Relaxed crystal structures

In3PO4 (P1), relaxed in r2SCAN:
{"group": "P1", "cell": {"a": 6.946, "b": 5.496, "c": 6.097, "alpha": 57.79, "beta": 45.94, "gamma": 74.68}, "sites": [["P", "1a", 0, 0, 0], ["O", "1a", -0.0913, 0.8539, 0.366], ["O", "1a", 0.8992, 0.7994, -0.0167], ["O", "1a", 0.31, 0.0969, 0.6956], ["O", "1a", 0.8671, 0.2867, 0.9661], ["In", "1a", 0.7106, 0.2539, 0.4971], ["In", "1a", 0.1926, 0.735, 0.4786], ["In", "1a", 0.4608, 0.3804, 1.0705]]}

InO (I4/mmm), relaxed in PBEsol:
{"group": "I4/mmm", "cell": {"a": 3.911, "c": 9.478}, "sites": [["In", "4e", 0, 0, 0.3549], ["O", "4d", 0, 0.5, 0.25]]}

NbO(PO4) (Imm2), relaxed in r2SCAN:
{"group": "Imm2", "cell": {"a": 6.374, "b": 6.521, "c": 4.047}, "sites": [["Nb", "2a", 0, 0, 0], ["P", "2b", 0, 0.5, 0.1911], ["O", "2a", 0, 0, 0.4372], ["O", "4c", 0.305, 0, 0.9131], ["O", "4d", 0, 0.3078, 0.9747]]}

In3NbO6 (P312), relaxed in r2SCAN:
{"group": "P312", "cell": {"a": 5.395, "c": 6.854}, "sites": [["In", "2g", 0, 0, 0.3005], ["In", "1c", "1/3", "2/3", 0], ["Nb", "1e", "2/3", "1/3", 0], ["O", "6l", 0.3612, 0.0232, 0.1616]]}
